Relaxed crystal structures

NbNi2Si2 (I4/mmm), relaxed in PBE:
{"group": "I4/mmm", "cell": {"a": 3.611, "c": 10.017}, "sites": [["Nb", "2a", 0, 0, 0], ["Ni", "4d", 0, 0.5, 0.25], ["Si", "4e", 0, 0, 0.3846]]}

CaNi2As2 (I4/mmm), relaxed in PBE:
{"group": "I4/mmm", "cell": {"a": 4.108, "c": 9.961}, "sites": [["Ca", "2a", 0, 0, 0], ["Ni", "4d", 0, 0.5, 0.25], ["As", "4e", 0, 0, 0.3675]]}

SrNi2Si2 (I4/mmm), relaxed in r2SCAN:
{"group": "I4/mmm", "cell": {"a": 4.06, "c": 10.142}, "sites": [["Sr", "2a", 0, 0, 0], ["Ni", "4d", 0, 0.5, 0.25], ["Si", "4e", 0, 0, 0.3555]]}

NaNi2Ge2 (I4/mmm), relaxed in PBE:
{"group": "I4/mmm", "cell": {"a": 4.047, "c": 10.112}, "sites": [["Na", "2a", 0, 0, 0], ["Ni", "4d", 0, 0.5, 0.25], ["Ge", "4e", 0, 0, 0.3701]]}

ZrNi2Ge2 (I4/mmm), relaxed in PBE:
{"group": "I4/mmm", "cell": {"a": 3.862, "c": 10.065}, "sites": [["Zr", "2a", 0, 0, 0], ["Ni", "4d", 0, 0.5, 0.25], ["Ge", "4e", 0, 0, 0.3792]]}
